Relaxed structures: Cmcm Nb2B3(111) on Fm-3m Cu(111)

2 cells of Nb2B3(111) on 16 of Cu(111), with [10-1] along [3-41]; the film is strained by +2.4% and −3.3% in the plane and +0.4% along its normal. The learned potential PET-MAD placed the film on the substrate, for up to three pairs of terminations. DFT then relaxed up to 6 Å on each side of the interface, with the rest of the substrate held and the rest of the film rigid, and the same atoms of each slab alone.

The interface (72 B, 96 Cu and 48 Nb atoms), relaxed in r2SCAN+rVV10:
216
Lattice="-2.5239 8.7432 0 -10.0957 0 0 0 0 38.4" pbc="T T F"
Cu -8.833 0.724 6.768
Cu -6.309 0.724 6.768
Cu -3.785 0.724 6.768
Cu -1.261 0.724 6.768
Cu -10.095 2.909 6.768
Cu -7.571 2.909 6.768
Cu -5.047 2.909 6.768
Cu -2.523 2.909 6.768
Cu -11.357 5.095 6.768
Cu -8.833 5.095 6.768
Cu -6.309 5.095 6.768
Cu -3.785 5.095 6.768
Cu -10.095 7.281 6.768
Cu -7.571 7.281 6.768
Cu -5.047 7.281 6.768
Cu -2.523 7.281 6.768
Cu -10.096 1.452 8.795
Cu -7.572 1.452 8.795
Cu -5.048 1.452 8.795
Cu -2.524 1.452 8.795
Cu -8.834 3.638 8.795
Cu -6.31 3.638 8.795
Cu -3.786 3.638 8.795
Cu -1.262 3.638 8.795
Cu -10.096 5.824 8.795
Cu -7.572 5.824 8.795
Cu -5.048 5.824 8.795
Cu -2.524 5.824 8.795
Cu -11.358 8.009 8.795
Cu -8.834 8.009 8.795
Cu -6.31 8.009 8.795
Cu -3.786 8.009 8.795
Cu -10.091 0.002 10.828
Cu -7.567 0.002 10.828
Cu -5.043 0.002 10.828
Cu -2.519 0.002 10.828
Cu -8.829 2.188 10.828
Cu -6.305 2.188 10.828
Cu -3.781 2.188 10.828
Cu -1.257 2.188 10.828
Cu -10.091 4.374 10.828
Cu -7.567 4.374 10.828
Cu -5.043 4.374 10.828
Cu -2.519 4.374 10.828
Cu -11.353 6.559 10.828
Cu -8.829 6.559 10.828
Cu -6.305 6.559 10.828
Cu -3.781 6.559 10.828
Cu -3.712 0.748 12.838
Cu -6.32 0.751 12.832
Cu -5.044 2.915 12.794
Cu -3.773 5.095 12.849
Cu -6.321 5.165 12.803
Cu -7.618 2.92 12.862
Cu -2.463 2.907 12.874
Cu -11.351 5.068 12.921
Cu -8.822 5.119 12.897
Cu -10.112 7.281 12.864
Cu -7.545 7.339 12.864
Cu -4.998 7.322 12.884
Cu -2.497 7.288 12.905
Cu -8.831 0.744 12.973
Cu -1.199 0.723 12.973
Cu -10.105 2.922 12.995
Cu -6.319 3.727 14.692
Cu -4.973 1.407 14.77
Cu -3.77 3.524 14.797
Cu -5.056 5.836 14.828
Cu -8.884 8.042 14.812
Cu -10.137 5.787 14.924
Cu -2.559 5.776 14.918
Cu -7.556 5.943 14.923
Cu -6.214 8.054 14.922
Cu -7.48 1.507 14.987
Cu -2.426 1.492 14.97
Cu -8.856 3.711 15.024
Cu -11.347 8.015 15.024
Cu -3.691 7.944 15.096
Cu -10.054 1.511 15.209
Cu -1.32 3.685 15.5
Cu -5.645 2.671 16.632
Cu -4.033 4.798 16.688
Cu -5.134 0.039 16.768
Cu -7.201 4.506 16.803
Cu -8.964 6.662 16.846
Cu -11.439 6.386 16.947
Cu -2.281 0.188 16.982
Cu -5.875 6.713 16.991
Cu -7.593 0.028 17.053
Cu -8.458 2.342 17.056
Cu -3.384 2.353 17.179
Cu -9.93 0.142 17.284
Cu -9.785 4.444 17.47
Cu -0.967 2.321 17.607
Cu -3.517 6.845 17.816
Cu -2.312 4.45 18.353
B -8.842 8.009 18.641
B -7.654 3.62 18.675
Nb -6.326 1.65 18.811
Nb -5.274 4.446 18.912
Nb -7.586 6.027 18.873
Nb -3.981 0.087 19.003
B -3.973 2.512 19.128
B -5.227 6.897 19.079
B -10.67 3.693 19.403
B -11.967 8.104 19.363
B -10.286 8.64 19.477
Nb -9.194 1.778 19.609
B -9.021 4.291 19.593
Nb -10.46 6.21 19.592
B -3.489 3.84 20.242
B -4.731 8.211 20.25
B -0.563 0.042 20.41
Nb -2.027 1.917 20.403
B -1.811 4.411 20.445
Nb -3.29 6.299 20.437
B -7.259 1.213 20.909
B -8.538 5.584 20.932
Nb -7.196 3.649 20.991
Nb -8.457 8.03 20.996
Nb -4.884 2.085 21.222
Nb -6.141 6.453 21.221
B -3.54 0.126 21.316
B -4.816 4.501 21.283
B -10.242 1.299 21.714
B -11.499 5.684 21.712
Nb -10.044 3.79 21.812
Nb -11.309 8.17 21.823
B -8.57 1.893 21.902
B -9.837 6.277 21.906
B -3.075 1.435 22.538
B -4.335 5.803 22.538
Nb -2.859 3.919 22.629
Nb -4.118 8.293 22.647
B -1.392 2.014 22.736
B -2.653 6.388 22.739
B -8.093 3.198 23.176
B -9.355 7.573 23.177
Nb -6.78 1.253 23.26
Nb -8.046 5.62 23.265
Nb -5.709 4.073 23.469
Nb -6.974 8.445 23.475
B -4.389 2.113 23.555
B -5.654 6.483 23.554
B -0.987 3.29 23.979
B -2.245 7.662 23.981
Nb -9.617 1.4 24.096
Nb -10.879 5.769 24.095
B -9.405 3.877 24.186
B -10.666 8.249 24.186
B -3.919 3.404 24.797
B -5.181 7.776 24.797
Nb -2.434 1.506 24.892
Nb -3.696 5.878 24.892
B -2.243 3.992 25.001
B -3.505 8.364 25.001
B -7.665 0.808 25.434
B -8.927 5.179 25.434
Nb -7.618 3.215 25.521
Nb -8.88 7.587 25.521
Nb -5.283 1.673 25.726
Nb -6.545 6.045 25.726
B -5.239 4.079 25.812
B -6.5 8.45 25.812
B -0.562 0.896 26.246
B -1.824 5.268 26.246
Nb -10.468 3.379 26.354
Nb -11.73 7.751 26.354
B -8.982 1.475 26.45
B -10.244 5.846 26.45
B -3.498 1.006 27.051
Nb -3.271 3.484 27.145
B -4.76 5.378 27.051
Nb -4.533 7.855 27.145
B -1.819 1.583 27.25
B -3.081 5.955 27.25
B -8.496 2.768 27.708
B -9.758 7.139 27.708
Nb -7.194 0.819 27.801
Nb -8.456 5.191 27.801
Nb -6.132 3.648 27.992
Nb -7.394 8.02 27.992
B -4.82 1.685 28.084
B -6.082 6.056 28.084
B -1.389 2.865 28.494
B -2.651 7.237 28.494
Nb -10.033 0.95 28.594
Nb -11.295 5.322 28.594
B -9.803 3.444 28.711
B -11.065 7.815 28.711
B -4.348 2.996 29.313
B -5.61 7.367 29.313
Nb -2.836 1.091 29.361
Nb -4.098 5.463 29.361
B -2.658 3.569 29.502
B -3.92 7.94 29.502
Nb -8.04 2.787 30.012
Nb -9.303 7.159 30.012
B -8.057 0.349 30.069
B -9.319 4.72 30.069
Nb -5.679 1.27 30.224
Nb -6.941 5.642 30.224
B -5.691 3.676 30.46
B -6.953 8.047 30.46
Nb -10.895 2.889 30.763
Nb -12.156 7.26 30.763
B -9.384 1.06 30.889
B -10.646 5.432 30.889
B -0.888 0.476 31
B -2.15 4.848 31
B -3.86 0.67 31.481
Nb -3.666 3.084 31.505
B -5.122 5.041 31.481
Nb -4.928 7.455 31.505
B -2.275 1.185 31.694
B -3.537 5.556 31.694

The strained slab of Cmcm Nb2B3(111) alone (72 B and 48 Nb atoms), relaxed in r2SCAN+rVV10:
120
Lattice="-2.5239 8.7432 0 -10.0957 0 0 0 0 26.88" pbc="T T F"
B -7.591 3.616 6.927
B -8.853 7.988 6.927
Nb -6.342 1.656 7.042
Nb -7.604 6.027 7.042
Nb -4.059 0.084 7.208
Nb -5.321 4.455 7.208
B -4.036 2.454 7.318
B -5.298 6.826 7.318
B -9.048 4.269 7.593
B -10.31 8.641 7.592
B -10.639 3.691 7.747
B -11.901 8.062 7.747
Nb -9.171 1.834 7.89
Nb -10.433 6.205 7.89
B -3.495 3.836 8.38
B -4.757 8.208 8.38
B -0.578 0.058 8.538
B -1.84 4.429 8.538
Nb -2.039 1.96 8.621
Nb -3.301 6.331 8.621
B -7.246 1.226 9.159
B -8.508 5.598 9.159
Nb -7.192 3.655 9.252
Nb -8.454 8.027 9.252
B -3.549 0.123 9.502
Nb -4.906 2.077 9.456
B -4.811 4.494 9.502
Nb -6.168 6.448 9.456
B -10.246 1.309 9.931
B -11.508 5.681 9.931
B -8.572 1.902 10.147
Nb -10.042 3.807 10.077
B -9.834 6.274 10.147
Nb -11.304 8.178 10.077
B -3.078 1.442 10.752
Nb -2.864 3.924 10.849
B -4.34 5.814 10.752
Nb -4.126 8.296 10.849
B -1.399 2.021 10.95
B -2.661 6.392 10.95
B -8.094 3.205 11.419
B -9.356 7.576 11.419
Nb -6.782 1.259 11.504
Nb -8.043 5.63 11.504
Nb -5.71 4.081 11.703
Nb -6.972 8.453 11.703
B -4.386 2.119 11.785
B -5.648 6.491 11.785
B -0.991 3.297 12.208
B -2.253 7.668 12.208
Nb -9.626 1.409 12.328
Nb -10.888 5.78 12.328
B -9.406 3.887 12.418
B -10.668 8.258 12.418
B -3.921 3.414 13.029
B -5.183 7.785 13.029
Nb -2.436 1.516 13.124
Nb -3.698 5.887 13.124
B -2.245 4.002 13.232
B -3.507 8.373 13.232
B -7.667 0.817 13.665
B -8.929 5.189 13.665
Nb -7.62 3.225 13.752
Nb -8.882 7.596 13.752
Nb -5.285 1.683 13.958
B -5.24 4.088 14.044
Nb -6.547 6.055 13.958
B -6.502 8.46 14.044
B -0.564 0.906 14.477
B -1.826 5.278 14.477
Nb -10.47 3.389 14.586
Nb -11.732 7.76 14.586
B -8.984 1.484 14.682
B -10.246 5.856 14.682
B -3.499 1.016 15.283
B -4.761 5.388 15.283
Nb -3.273 3.493 15.376
Nb -4.535 7.865 15.376
B -1.821 1.593 15.481
B -3.082 5.964 15.481
B -8.497 2.777 15.94
B -9.759 7.149 15.94
Nb -7.195 0.829 16.032
Nb -8.457 5.2 16.032
Nb -6.134 3.658 16.224
Nb -7.396 8.029 16.224
B -4.822 1.694 16.316
B -6.084 6.066 16.316
B -1.391 2.874 16.725
B -2.653 7.246 16.725
Nb -10.034 0.96 16.825
Nb -11.296 5.331 16.825
B -9.805 3.453 16.943
B -11.067 7.825 16.943
B -4.349 3.006 17.544
B -5.611 7.377 17.544
Nb -2.838 1.101 17.592
Nb -4.1 5.472 17.592
B -2.66 3.578 17.734
B -3.922 7.95 17.734
Nb -8.042 2.797 18.244
Nb -9.304 7.168 18.244
B -8.059 0.358 18.3
B -9.321 4.73 18.3
Nb -5.681 1.28 18.455
Nb -6.943 5.651 18.455
B -5.693 3.685 18.691
B -6.955 8.057 18.691
Nb -10.896 2.898 18.994
Nb -12.158 7.27 18.994
B -9.385 1.07 19.121
B -10.647 5.441 19.121
B -0.89 0.486 19.231
B -2.152 4.857 19.231
B -3.862 0.679 19.712
Nb -3.668 3.093 19.737
B -5.124 5.051 19.712
Nb -4.93 7.465 19.737
B -2.277 1.194 19.926
B -3.539 5.566 19.926

The interface (72 B, 96 Cu and 48 Nb atoms), relaxed in r2SCAN+rVV10:
216
Lattice="-2.5239 8.7432 0 -10.0957 0 0 0 0 38.4" pbc="T T F"
Cu -8.833 0.724 6.887
Cu -6.309 0.724 6.887
Cu -3.785 0.724 6.887
Cu -1.261 0.724 6.887
Cu -10.095 2.909 6.887
Cu -7.571 2.909 6.887
Cu -5.047 2.909 6.887
Cu -2.523 2.909 6.887
Cu -11.357 5.095 6.887
Cu -8.833 5.095 6.887
Cu -6.309 5.095 6.887
Cu -3.785 5.095 6.887
Cu -10.095 7.281 6.887
Cu -7.571 7.281 6.887
Cu -5.047 7.281 6.887
Cu -2.523 7.281 6.887
Cu -10.096 1.452 8.914
Cu -7.572 1.452 8.914
Cu -5.048 1.452 8.914
Cu -2.524 1.452 8.914
Cu -8.834 3.638 8.914
Cu -6.31 3.638 8.914
Cu -3.786 3.638 8.914
Cu -1.262 3.638 8.914
Cu -10.096 5.824 8.914
Cu -7.572 5.824 8.914
Cu -5.048 5.824 8.914
Cu -2.524 5.824 8.914
Cu -11.358 8.009 8.914
Cu -8.834 8.009 8.914
Cu -6.31 8.009 8.914
Cu -3.786 8.009 8.914
Cu -10.091 0.002 10.947
Cu -7.567 0.002 10.947
Cu -5.043 0.002 10.947
Cu -2.519 0.002 10.947
Cu -8.829 2.188 10.947
Cu -6.305 2.188 10.947
Cu -3.781 2.188 10.947
Cu -1.257 2.188 10.947
Cu -10.091 4.374 10.947
Cu -7.567 4.374 10.947
Cu -5.043 4.374 10.947
Cu -2.519 4.374 10.947
Cu -11.353 6.559 10.947
Cu -8.829 6.559 10.947
Cu -6.305 6.559 10.947
Cu -3.781 6.559 10.947
Cu -8.812 0.727 13.003
Cu -6.316 0.734 13.019
Cu -3.78 0.74 12.98
Cu -1.242 0.756 12.954
Cu -10.065 2.918 13.001
Cu -5.072 2.929 13.021
Cu -2.536 2.937 12.968
Cu -11.348 5.117 12.968
Cu -8.836 5.092 13.038
Cu -6.316 5.083 13.01
Cu -3.781 5.111 12.988
Cu -10.087 7.279 13.036
Cu -7.589 7.279 12.987
Cu -5.046 7.278 12.957
Cu -2.486 7.298 12.971
Cu -7.574 2.918 13.079
Cu -1.248 3.669 14.943
Cu -3.75 8.034 14.899
Cu -5.043 1.434 15.04
Cu -10.046 1.459 15.034
Cu -2.486 1.502 14.98
Cu -3.826 3.648 15.046
Cu -5.07 5.793 15.02
Cu -2.506 5.847 15.011
Cu -6.328 7.981 14.963
Cu -7.589 1.435 15.134
Cu -10.14 5.795 15.097
Cu -7.566 5.801 15.064
Cu -11.331 8.014 15.133
Cu -8.848 8.024 15.083
Cu -6.33 3.644 15.221
Cu -8.864 3.674 15.222
Cu -5.048 8.705 16.828
Cu -2.479 4.342 16.945
Cu -3.819 6.626 16.873
Cu -3.753 2.075 17.02
Cu -1.086 2.367 16.959
Cu -8.881 6.505 16.982
Cu -10.098 0.085 17.109
Cu -6.28 2.046 17.119
Cu -6.261 6.54 17.117
Cu -7.529 8.657 17.129
Cu -8.768 2.212 17.249
Cu -11.398 6.617 17.265
Cu -7.585 4.479 17.353
Cu -10.049 8.693 17.402
Cu -5.067 4.183 17.461
Cu -10.068 4.437 17.744
B -3.405 3.164 18.736
B -4.717 7.47 18.721
B -1.738 3.666 18.926
Nb -1.987 1.147 19.013
B -3.049 7.979 18.965
Nb -3.234 5.553 19.062
B -8.483 4.824 19.337
B -7.195 0.476 19.394
Nb -7.18 2.872 19.448
Nb -8.444 7.245 19.384
Nb -4.838 1.333 19.593
B -6.092 8.099 19.593
B -4.78 3.765 19.665
Nb -6.112 5.675 19.667
B -10.172 0.562 20.094
B -11.428 4.95 20.127
B -8.536 1.151 20.273
Nb -9.996 3.012 20.302
B -9.787 5.524 20.284
Nb -11.258 7.403 20.293
B -3.062 0.675 20.998
B -4.319 5.043 21.026
Nb -2.828 3.168 21.088
Nb -4.097 7.546 21.103
B -1.36 1.232 21.219
B -2.619 5.612 21.248
B -8.051 2.422 21.613
B -9.306 6.804 21.597
Nb -6.738 0.481 21.699
Nb -8.005 4.857 21.695
Nb -5.679 3.295 21.888
Nb -6.944 7.677 21.875
B -4.374 1.349 21.966
B -5.636 5.719 21.991
B -0.949 2.527 22.424
B -2.211 6.907 22.428
Nb -9.573 0.637 22.539
Nb -10.834 5.008 22.533
B -9.369 3.108 22.617
B -10.627 7.484 22.614
B -3.884 2.647 23.243
B -5.149 7.02 23.244
Nb -2.415 0.749 23.356
B -2.206 3.226 23.444
Nb -3.673 5.123 23.365
B -3.47 7.603 23.446
B -7.625 0.037 23.878
B -8.886 4.41 23.878
Nb -7.58 2.462 23.97
Nb -8.843 6.833 23.963
Nb -5.247 0.91 24.165
Nb -6.51 5.282 24.165
B -5.203 3.316 24.251
B -6.465 7.687 24.251
B -0.526 0.133 24.684
B -1.789 4.505 24.684
Nb -10.432 2.616 24.793
Nb -11.694 6.988 24.793
B -8.948 0.721 24.887
B -10.21 5.093 24.887
B -3.463 0.248 25.498
B -4.725 4.62 25.498
Nb -3.24 2.721 25.593
Nb -4.502 7.093 25.593
B -1.787 0.836 25.701
B -3.049 5.207 25.701
B -8.471 2.023 26.135
B -9.733 6.394 26.135
Nb -7.162 0.059 26.221
Nb -8.424 4.43 26.221
Nb -6.089 2.889 26.427
Nb -7.351 7.26 26.427
B -4.775 0.931 26.509
B -6.037 5.303 26.509
B -1.365 2.107 26.935
B -2.627 6.478 26.935
Nb -10.009 0.203 27.045
Nb -11.271 4.575 27.045
B -9.782 2.684 27.139
B -11.044 7.056 27.139
B -4.304 2.219 27.767
B -5.566 6.59 27.767
Nb -2.821 0.325 27.866
Nb -4.083 4.697 27.866
B -2.629 2.795 27.964
B -3.891 7.166 27.964
B -9.299 3.981 28.4
B -10.561 8.352 28.4
Nb -7.987 2.034 28.499
Nb -9.249 6.406 28.499
Nb -5.674 0.482 28.662
Nb -6.936 4.854 28.662
B -5.623 2.91 28.789
B -6.885 7.282 28.789
B -2.213 4.101 29.194
B -3.475 8.473 29.194
Nb -0.732 2.176 29.253
Nb -1.994 6.548 29.253
B -9.35 0.29 29.398
B -10.612 4.662 29.398
Nb -3.646 2.305 30.074
Nb -4.908 6.677 30.074
B -5.15 4.187 30.159
B -6.412 8.559 30.159
B -2.234 0.399 30.359
B -3.496 4.77 30.359
Nb -8.83 4.01 30.69
Nb -10.092 8.381 30.69
B -8.848 1.584 30.796
B -10.11 5.955 30.796
Nb -6.466 2.463 30.929
Nb -7.728 6.835 30.929
B -5.271 0.485 30.972
B -6.533 4.857 30.972
B -1.742 1.748 31.381
Nb -1.555 4.152 31.39
B -3.004 6.12 31.381
Nb -2.817 8.524 31.39
B -10.237 2.267 31.568
B -11.498 6.639 31.568

The strained slab of Cmcm Nb2B3(111) alone (72 B and 48 Nb atoms), relaxed in r2SCAN+rVV10:
120
Lattice="-2.5239 8.7432 0 -10.0957 0 0 0 0 25.92" pbc="T T F"
B -3.458 3.044 6.567
B -4.72 7.415 6.567
Nb -2.068 1.123 6.761
B -1.866 3.554 6.756
Nb -3.33 5.495 6.761
B -3.128 7.926 6.756
B -7.163 0.464 7.174
Nb -7.21 2.88 7.236
B -4.889 3.694 7.225
B -8.425 4.835 7.174
Nb -8.472 7.251 7.236
B -6.152 8.065 7.224
Nb -4.863 1.299 7.453
Nb -6.125 5.671 7.453
B -10.196 0.546 7.739
B -11.458 4.917 7.738
B -8.561 1.126 7.957
B -9.823 5.498 7.957
Nb -10.05 3.012 8.052
Nb -11.312 7.383 8.052
B -3.079 0.664 8.773
B -4.341 5.035 8.773
B -1.389 1.211 8.947
Nb -2.871 3.142 8.899
B -2.651 5.582 8.947
Nb -4.133 7.514 8.899
B -8.083 2.418 9.359
B -9.345 6.79 9.359
Nb -6.767 0.48 9.481
Nb -8.029 4.851 9.481
Nb -5.714 3.295 9.654
Nb -6.976 7.667 9.654
B -4.396 1.344 9.76
B -5.658 5.716 9.76
B -0.973 2.529 10.171
B -2.235 6.901 10.171
Nb -9.606 0.636 10.285
Nb -10.868 5.007 10.285
B -9.4 3.106 10.37
B -10.662 7.478 10.37
B -3.913 2.641 11.026
B -5.175 7.013 11.026
Nb -2.429 0.756 11.115
Nb -3.691 5.128 11.115
B -2.23 3.223 11.216
B -3.492 7.595 11.216
B -7.659 0.029 11.648
B -8.921 4.401 11.648
Nb -7.607 2.458 11.729
Nb -8.869 6.829 11.729
Nb -5.274 0.905 11.931
Nb -6.536 5.276 11.931
B -5.229 3.31 12.018
B -6.491 7.682 12.018
B -0.553 0.128 12.451
B -1.815 4.5 12.451
Nb -10.459 2.611 12.559
Nb -11.721 6.982 12.559
B -8.975 0.715 12.654
B -10.237 5.087 12.654
B -3.489 0.242 13.265
B -4.751 4.614 13.265
Nb -3.266 2.716 13.36
Nb -4.528 7.088 13.36
B -1.814 0.83 13.468
B -3.076 5.202 13.468
B -8.497 2.017 13.902
B -9.759 6.389 13.902
Nb -7.189 0.053 13.988
Nb -8.451 4.425 13.988
Nb -6.115 2.883 14.194
Nb -7.377 7.255 14.194
B -4.801 0.926 14.276
B -6.063 5.298 14.276
B -1.391 2.102 14.702
B -2.653 6.473 14.702
Nb -10.035 0.198 14.811
Nb -11.297 4.569 14.811
B -9.809 2.679 14.906
B -11.071 7.05 14.906
B -4.33 2.213 15.534
B -5.592 6.585 15.534
Nb -2.848 0.32 15.633
Nb -4.11 4.691 15.633
B -2.655 2.789 15.731
B -3.917 7.161 15.731
B -9.326 3.975 16.166
B -10.588 8.347 16.166
Nb -8.014 2.029 16.266
Nb -9.276 6.4 16.266
Nb -5.701 0.477 16.429
Nb -6.963 4.848 16.429
B -5.65 2.905 16.555
B -6.912 7.276 16.555
Nb -0.758 2.171 17.019
B -2.24 4.096 16.961
Nb -2.02 6.542 17.019
B -3.502 8.467 16.961
B -9.377 0.285 17.165
B -10.639 4.656 17.165
Nb -3.672 2.3 17.841
Nb -4.934 6.672 17.841
B -5.176 4.182 17.925
B -6.438 8.553 17.925
B -2.26 0.393 18.126
B -3.522 4.765 18.126
Nb -8.857 4.004 18.457
Nb -10.118 8.376 18.457
B -8.874 1.578 18.562
B -10.136 5.95 18.562
B -5.298 0.48 18.739
Nb -6.493 2.458 18.696
B -6.559 4.851 18.739
Nb -7.755 6.829 18.696
B -1.769 1.743 19.148
B -3.031 6.115 19.148
Nb -1.581 4.147 19.157
Nb -2.843 8.518 19.157
B -10.263 2.261 19.335
B -11.525 6.633 19.335

The interface (72 B, 96 Cu and 48 Nb atoms), relaxed in r2SCAN+rVV10:
216
Lattice="-2.5239 8.7432 0 -10.0957 0 0 0 0 38.4" pbc="T T F"
Cu -8.833 0.724 6.891
Cu -6.309 0.724 6.891
Cu -3.785 0.724 6.891
Cu -1.261 0.724 6.891
Cu -10.095 2.909 6.891
Cu -7.571 2.909 6.891
Cu -5.047 2.909 6.891
Cu -2.523 2.909 6.891
Cu -11.357 5.095 6.891
Cu -8.833 5.095 6.891
Cu -6.309 5.095 6.891
Cu -3.785 5.095 6.891
Cu -10.095 7.281 6.891
Cu -7.571 7.281 6.891
Cu -5.047 7.281 6.891
Cu -2.523 7.281 6.891
Cu -10.096 1.452 8.919
Cu -7.572 1.452 8.919
Cu -5.048 1.452 8.919
Cu -2.524 1.452 8.919
Cu -8.834 3.638 8.919
Cu -6.31 3.638 8.919
Cu -3.786 3.638 8.919
Cu -1.262 3.638 8.919
Cu -10.096 5.824 8.919
Cu -7.572 5.824 8.919
Cu -5.048 5.824 8.919
Cu -2.524 5.824 8.919
Cu -11.358 8.009 8.919
Cu -8.834 8.009 8.919
Cu -6.31 8.009 8.919
Cu -3.786 8.009 8.919
Cu -10.091 0.002 10.951
Cu -7.567 0.002 10.951
Cu -5.043 0.002 10.951
Cu -2.519 0.002 10.951
Cu -8.829 2.188 10.951
Cu -6.305 2.188 10.951
Cu -3.781 2.188 10.951
Cu -1.257 2.188 10.951
Cu -10.091 4.374 10.951
Cu -7.567 4.374 10.951
Cu -5.043 4.374 10.951
Cu -2.519 4.374 10.951
Cu -11.353 6.559 10.951
Cu -8.829 6.559 10.951
Cu -6.305 6.559 10.951
Cu -3.781 6.559 10.951
Cu -8.768 0.727 12.922
Cu -1.293 0.733 12.95
Cu -10.08 2.975 12.924
Cu -2.498 7.307 12.939
Cu -5.082 2.883 13.032
Cu -2.529 2.931 12.986
Cu -11.334 5.142 12.954
Cu -8.78 5.079 13.035
Cu -6.314 5.083 13.038
Cu -3.805 5.098 12.968
Cu -10.012 7.287 12.953
Cu -5.046 7.294 13.039
Cu -3.817 0.731 13.053
Cu -7.576 2.881 13.079
Cu -7.549 7.279 13.107
Cu -6.301 0.718 13.177
Cu -10.025 1.503 14.755
Cu -1.218 3.726 14.946
Cu -2.553 5.835 14.916
Cu -11.215 8.021 14.885
Cu -2.517 1.481 15.028
Cu -3.864 3.605 15
Cu -10.017 5.871 14.976
Cu -3.649 8.02 15.007
Cu -6.369 3.61 15.136
Cu -5.082 5.811 15.069
Cu -8.818 3.605 15.192
Cu -7.571 5.816 15.236
Cu -6.267 8.033 15.184
Cu -8.766 8.025 15.321
Cu -7.562 1.453 15.368
Cu -5.048 1.471 15.353
Cu -9.566 0.387 16.743
Cu -0.953 2.222 16.754
Cu -2.608 4.321 16.846
Cu -11.399 6.631 16.837
Cu -4.728 8.707 16.991
Cu -5.151 4.242 17.122
Cu -9.953 4.625 17.065
Cu -3.872 6.41 17.069
Cu -3.514 2.094 17.343
Cu -6.27 6.587 17.277
Cu -7.489 4.529 17.418
Cu -7.349 0.035 17.523
Cu -4.832 0.002 17.457
Cu -8.764 6.667 17.456
Cu -8.519 2.467 17.64
Cu -6.066 2.096 18.11
B -1.458 1.07 18.571
B -2.615 5.463 18.569
B -9.934 1.547 18.786
B -11.075 5.964 18.79
Nb -2.5 7.861 18.827
Nb -1.268 3.47 18.88
B -5.618 5.58 19.229
B -4.376 1.208 19.266
B -3.964 6.114 19.447
B -2.733 1.747 19.518
Nb -4.106 3.692 19.522
Nb -5.385 8.011 19.505
B -9.351 2.891 19.882
B -10.579 7.294 19.877
Nb -9.29 5.292 20.025
Nb -8.054 0.943 20.056
Nb -8.259 8.149 20.12
Nb -6.981 3.784 20.177
B -6.938 6.201 20.197
B -5.673 1.845 20.254
B -2.283 3.005 20.848
B -3.53 7.382 20.815
Nb -0.817 1.122 20.923
Nb -2.067 5.506 20.916
B -10.673 3.586 21.032
B -11.929 7.955 21.016
B -5.221 3.135 21.57
B -6.487 7.499 21.557
Nb -3.752 1.236 21.678
Nb -5.001 5.626 21.68
B -3.543 3.716 21.812
B -4.805 8.077 21.797
B -8.941 0.515 22.215
B -10.196 4.892 22.206
Nb -8.885 2.936 22.296
Nb -10.146 7.305 22.293
Nb -6.565 1.387 22.479
Nb -7.823 5.763 22.478
B -7.794 8.173 22.535
B -6.526 3.807 22.555
B -1.855 0.61 23.04
B -3.112 4.989 23.041
B -10.269 1.19 23.24
Nb -1.649 3.088 23.16
B -11.525 5.566 23.24
Nb -2.907 7.459 23.156
B -4.78 0.729 23.839
B -6.04 5.104 23.834
Nb -4.577 3.211 23.947
Nb -5.843 7.587 23.938
B -3.111 1.311 24.04
B -4.371 5.687 24.04
B -9.786 2.501 24.471
B -11.048 6.872 24.471
Nb -8.477 0.537 24.558
Nb -9.739 4.908 24.558
B -6.098 1.4 24.85
Nb -7.404 3.366 24.764
B -7.359 5.772 24.85
Nb -8.666 7.738 24.764
B -2.683 2.59 25.283
B -3.945 6.961 25.283
Nb -1.231 0.701 25.392
Nb -2.493 5.072 25.392
B -1.009 3.177 25.486
B -2.271 7.549 25.486
B -5.62 2.704 26.097
B -6.881 7.076 26.097
Nb -4.134 0.806 26.192
Nb -5.396 5.178 26.192
B -3.944 3.292 26.3
B -5.206 7.663 26.3
B -9.368 0.084 26.73
B -10.63 4.456 26.73
Nb -9.318 2.503 26.817
Nb -10.58 6.875 26.817
Nb -6.981 0.956 27.015
Nb -8.243 5.328 27.015
B -6.929 3.379 27.106
B -8.191 7.75 27.106
B -2.257 0.188 27.553
B -3.519 4.56 27.553
Nb -2.072 2.654 27.669
Nb -3.334 7.026 27.669
B -0.583 0.762 27.756
B -1.845 5.133 27.756
B -5.192 0.305 28.362
Nb -4.97 2.776 28.437
B -6.453 4.676 28.362
Nb -6.231 7.147 28.437
B -3.517 0.894 28.567
B -4.779 5.265 28.567
B -10.206 2.073 29.005
B -11.468 6.444 29.005
Nb -8.863 0.129 29.059
Nb -10.125 4.501 29.059
Nb -7.831 2.928 29.256
Nb -9.093 7.3 29.256
B -6.517 0.984 29.371
B -7.779 5.355 29.371
Nb -1.643 0.238 29.87
Nb -2.905 4.61 29.87
B -3.087 2.141 29.97
B -4.349 6.512 29.97
B -1.424 2.741 30.106
B -2.686 7.112 30.106
Nb -4.57 0.357 30.614
Nb -5.832 4.729 30.614
B -5.994 2.295 30.846
B -4.385 2.888 30.756
B -7.256 6.667 30.846
B -5.647 7.26 30.756
B -10.982 4.097 31.197
B -12.244 8.469 31.197
Nb -9.722 2.13 31.3
Nb -10.984 6.501 31.3
Nb -7.406 0.567 31.492
Nb -8.668 4.939 31.492
B -7.446 2.954 31.561
B -8.708 7.326 31.561
